Relaxed surfaces of Zr2SbP (P63/mmc)

Miller indices refer to the conventional cell with roughly a = 3.8 Å, c = 13.3 Å. A slab's termination, or an adsorbate's site, needn't be the most stable one. Unless it was free, the lattice is the bulk crystal's, which may come from another functional.

A (10-10) slab (8 P, 8 Sb and 16 Zr atoms), relaxed in r2SCAN:
32
Lattice="3.8475 0 0 0 13.3039 0 0 0 29.4389" pbc="T T F"
Sb 1.924 3.326 7.412
Zr 0 1.56 8.826
Zr 0 5.092 8.826
P 1.924 0.032 9.672
P 1.924 6.62 9.672
Zr 0 7.878 10.914
Zr 0 12.078 10.914
Sb 0 3.326 11.016
Sb 1.924 9.978 11.742
Zr 1.924 1.355 12.028
Zr 1.924 5.297 12.028
P 0 0.021 13.112
P 0 6.631 13.112
Zr 1.924 8.032 14.122
Zr 1.924 11.924 14.122
Sb 1.924 3.326 14.23
Sb 0 9.978 15.209
Zr 0 1.38 15.317
Zr 0 5.272 15.317
P 1.924 6.672 16.327
P 1.924 13.283 16.327
Zr 0 8.007 17.411
Zr 0 11.949 17.411
Sb 0 3.326 17.697
Sb 1.924 9.978 18.423
Zr 1.924 1.226 18.525
Zr 1.924 5.426 18.525
P 0 6.684 19.767
P 0 13.272 19.767
Zr 1.924 8.212 20.613
Zr 1.924 11.744 20.613
Sb 0 9.978 22.027

A (10-10) slab with Sb4 beyond the crystal's formula (12 P, 16 Sb and 24 Zr atoms), relaxed in r2SCAN:
52
Lattice="7.6951 0 0 0 13.3039 0 0 0 26.1069" pbc="T T F"
Sb 1.924 3.326 7.363
Sb 5.771 3.326 7.363
Sb 0.513 9.978 8.586
Sb 3.334 9.978 8.586
Zr 0.004 1.587 8.793
Zr 3.844 1.587 8.793
Zr 0.004 5.065 8.793
Zr 3.844 5.065 8.793
P 1.924 0.099 9.681
P 5.771 0.058 9.652
P 1.924 6.553 9.681
P 5.771 6.594 9.652
Zr 0.011 7.974 10.776
Zr 3.836 7.974 10.776
Zr 0.011 11.982 10.776
Zr 3.836 11.982 10.776
Sb 0.001 3.326 11.008
Sb 3.846 3.326 11.008
Sb 5.771 9.978 11.806
Sb 1.924 9.978 11.899
Zr 5.771 1.37 12.045
Zr 5.771 5.282 12.045
Zr 1.924 1.379 12.06
Zr 1.924 5.273 12.06
P 0 0 13.053
P 3.848 0 13.053
P 0 6.652 13.053
P 3.848 6.652 13.053
Zr 5.771 8.031 14.047
Zr 5.771 11.924 14.047
Zr 1.924 8.022 14.061
Zr 1.924 11.934 14.061
Sb 5.771 3.326 14.208
Sb 1.924 3.326 14.301
Sb 3.849 9.978 15.099
Sb 7.694 9.978 15.099
Zr 3.859 1.322 15.331
Zr 7.684 1.322 15.331
Zr 3.859 5.33 15.331
Zr 7.684 5.33 15.331
P 5.771 6.751 16.425
P 5.771 13.205 16.425
P 1.924 6.71 16.455
P 1.924 13.246 16.455
Zr 3.851 8.239 17.313
Zr 7.691 8.239 17.313
Zr 3.851 11.717 17.313
Zr 7.691 11.717 17.313
Sb 4.361 3.326 17.521
Sb 7.182 3.326 17.521
Sb 1.924 9.978 18.744
Sb 5.771 9.978 18.744

A (10-10) slab with Sb2 beyond the crystal's formula (12 P, 14 Sb and 24 Zr atoms), relaxed in r2SCAN:
50
Lattice="3.8475 0 0 0 26.6077 0 0 0 26.1069" pbc="T T F"
Sb 1.924 3.309 7.352
Sb 1.924 16.656 7.395
Sb 0 23.288 8.55
Zr 0 1.569 8.793
Zr 0 5.049 8.783
Zr 0 14.929 8.841
Zr 0 18.375 8.852
P 1.924 0.055 9.653
P 1.924 6.574 9.656
P 1.924 13.402 9.69
P 1.924 19.883 9.708
Zr 0 21.316 10.767
Zr 0 25.268 10.769
Zr 0 7.854 10.888
Zr 0 12.096 10.882
Sb 0 3.315 10.999
Sb 0 16.643 11.083
Sb 1.924 9.973 11.659
Sb 1.924 23.292 11.851
Zr 1.924 1.361 12.04
Zr 1.924 5.262 12.04
Zr 1.924 14.692 12.088
Zr 1.924 18.596 12.107
P 0 20.022 13.017
P 0 0 13.053
P 0 6.586 13.09
P 0 13.304 13.053
Zr 1.924 8.012 14
Zr 1.924 11.916 14.018
Zr 1.924 21.346 14.067
Zr 1.924 25.247 14.067
Sb 1.924 3.315 14.256
Sb 1.924 16.635 14.448
Sb 0 9.964 15.024
Sb 0 23.293 15.108
Zr 0 14.512 15.225
Zr 0 18.753 15.219
Zr 0 1.34 15.338
Zr 0 5.292 15.34
P 1.924 6.725 16.398
P 1.924 13.206 16.417
P 1.924 20.033 16.451
P 1.924 26.553 16.454
Zr 0 8.232 17.255
Zr 0 11.679 17.266
Zr 0 21.559 17.324
Zr 0 25.039 17.314
Sb 0 3.319 17.557
Sb 1.924 9.952 18.712
Sb 1.924 23.299 18.755

A (10-10) slab with PSb beyond the crystal's formula (14 P, 14 Sb and 26 Zr atoms), relaxed in r2SCAN:
54
Lattice="3.8475 0 0 0 26.6077 0 0 0 28.3282" pbc="T T F"
P 0 6.673 7.628
Sb 1.924 3.187 8.453
Sb 1.924 16.623 8.491
Zr 1.924 7.95 8.693
Zr 0 5.137 9.616
Sb 0 10.035 9.602
Zr 0 1.534 9.925
Zr 0 14.879 9.917
Zr 0 18.363 9.913
P 1.924 0.027 10.825
P 1.924 6.525 10.828
P 1.924 13.358 10.769
P 1.924 19.878 10.8
Zr 0 8.015 11.889
Zr 0 11.983 11.895
Zr 0 21.149 12.038
Zr 0 25.34 12.025
Sb 0 3.344 12.062
Sb 0 16.625 12.126
Sb 1.924 23.252 12.823
Sb 1.924 10 12.945
Zr 1.924 5.283 13.142
Zr 1.924 1.408 13.177
Zr 1.924 14.662 13.153
Zr 1.924 18.57 13.182
P 0 6.701 14.092
P 0 0 14.164
P 0 13.304 14.164
P 0 19.907 14.236
Zr 1.924 8.038 15.147
Zr 1.924 11.946 15.175
Zr 1.924 21.325 15.186
Zr 1.924 25.2 15.151
Sb 1.924 16.607 15.384
Sb 1.924 3.356 15.505
Sb 0 9.983 16.202
Zr 0 1.267 16.304
Zr 0 5.459 16.291
Sb 0 23.264 16.266
Zr 0 14.625 16.434
Zr 0 18.593 16.439
P 1.924 6.73 17.528
P 1.924 20.082 17.5
P 1.924 26.58 17.503
P 1.924 13.249 17.56
Zr 0 8.245 18.415
Zr 0 11.729 18.411
Zr 0 25.073 18.403
Sb 0 16.573 18.727
Zr 0 21.47 18.713
Zr 1.924 18.658 19.636
Sb 1.924 9.984 19.837
Sb 1.924 23.421 19.875
P 0 19.935 20.7

A (10-10) slab with Sb6 beyond the crystal's formula (12 P, 18 Sb and 24 Zr atoms), relaxed in r2SCAN:
54
Lattice="7.6951 0 0 0 13.3039 0 0 0 30.5496" pbc="T T F"
Sb 0 9.978 9.026
Sb 0 3.326 9.612
Sb 3.848 3.326 9.608
Sb 2.197 9.978 10.715
Sb 5.498 9.978 10.715
Zr 1.924 1.578 11.034
Zr 5.771 1.578 11.034
Zr 1.924 5.073 11.034
Zr 5.771 5.073 11.034
P 0 0.046 11.886
P 3.848 0.066 11.899
P 0 6.606 11.886
P 3.848 6.586 11.899
Zr 1.933 7.972 13.022
Zr 5.762 7.972 13.022
Zr 1.933 11.984 13.022
Zr 5.762 11.984 13.022
Sb 1.923 3.326 13.24
Sb 5.772 3.326 13.24
Sb 0 9.978 14.041
Sb 3.848 9.978 14.078
Zr 0 1.361 14.27
Zr 3.848 1.371 14.274
Zr 0 5.291 14.27
Zr 3.848 5.281 14.274
P 1.924 0 15.275
P 5.771 0 15.275
P 1.924 6.652 15.275
P 5.771 6.652 15.275
Zr 0 8.022 16.276
Zr 3.848 8.013 16.28
Zr 0 11.933 16.276
Zr 3.848 11.943 16.28
Sb 0 3.326 16.472
Sb 3.848 3.326 16.509
Sb 1.924 9.978 17.309
Sb 5.771 9.978 17.309
Zr 1.915 1.32 17.527
Zr 5.78 1.32 17.527
Zr 1.915 5.332 17.527
Zr 5.78 5.332 17.527
P 0 6.718 18.651
P 3.848 6.698 18.663
P 0 13.238 18.651
P 3.848 13.258 18.663
Zr 1.923 8.23 19.515
Zr 5.772 8.23 19.515
Zr 1.923 11.725 19.515
Zr 5.772 11.725 19.515
Sb 1.651 3.326 19.835
Sb 6.044 3.326 19.835
Sb 0 9.978 20.942
Sb 3.848 9.978 20.937
Sb 3.848 3.326 21.523

A (10-10) slab with P2Sb4 beyond the crystal's formula (16 P, 18 Sb and 28 Zr atoms), relaxed in r2SCAN:
62
Lattice="7.6951 0 0 0 13.3039 0 0 0 30.5496" pbc="T T F"
P 1.932 0.044 8.705
P 5.763 0.044 8.705
Sb 0 9.337 8.855
Sb 0 3.489 9.559
Sb 3.848 3.493 9.559
Zr 0 12.078 9.73
Zr 3.848 12.089 9.763
Zr 1.925 1.559 10.724
Zr 5.77 1.559 10.724
Sb 2.056 9.893 10.744
Sb 5.639 9.893 10.744
Zr 1.919 5.153 11.022
Zr 5.776 5.153 11.022
P 0 0.163 11.936
P 3.848 0.15 11.927
P 0 6.648 11.933
P 3.848 6.639 11.924
Zr 1.908 11.989 13.003
Zr 5.787 11.989 13.003
Sb 1.923 3.324 13.148
Sb 5.772 3.324 13.148
Zr 1.933 7.999 13.07
Zr 5.763 7.999 13.07
Sb 0 9.995 14.063
Sb 3.848 10.002 14.066
Zr 0 1.378 14.244
Zr 3.848 1.384 14.245
Zr 0 5.261 14.266
Zr 3.848 5.26 14.259
P 1.924 0 15.275
P 5.771 0 15.275
P 1.924 6.652 15.275
P 5.771 6.652 15.275
Zr 0 8.044 16.29
Zr 3.848 8.043 16.283
Zr 0 11.92 16.304
Zr 3.848 11.926 16.306
Sb 0 3.302 16.484
Sb 3.848 3.309 16.487
Sb 1.924 9.98 17.402
Sb 5.771 9.98 17.402
Zr 1.94 1.315 17.547
Zr 5.756 1.315 17.547
Zr 1.915 5.305 17.48
Zr 5.78 5.305 17.48
P 0 6.665 18.625
P 3.848 6.656 18.617
P 3.848 13.141 18.614
P 0 13.153 18.622
Zr 1.928 8.151 19.528
Zr 5.767 8.151 19.528
Sb 1.792 3.411 19.806
Sb 5.903 3.411 19.806
Zr 1.923 11.745 19.825
Zr 5.772 11.745 19.825
Zr 0 1.214 20.786
Zr 3.848 1.226 20.82
Sb 0 9.811 20.99
Sb 3.848 9.815 20.99
Sb 3.848 3.967 21.695
P 1.916 13.26 21.845
P 5.779 13.26 21.845
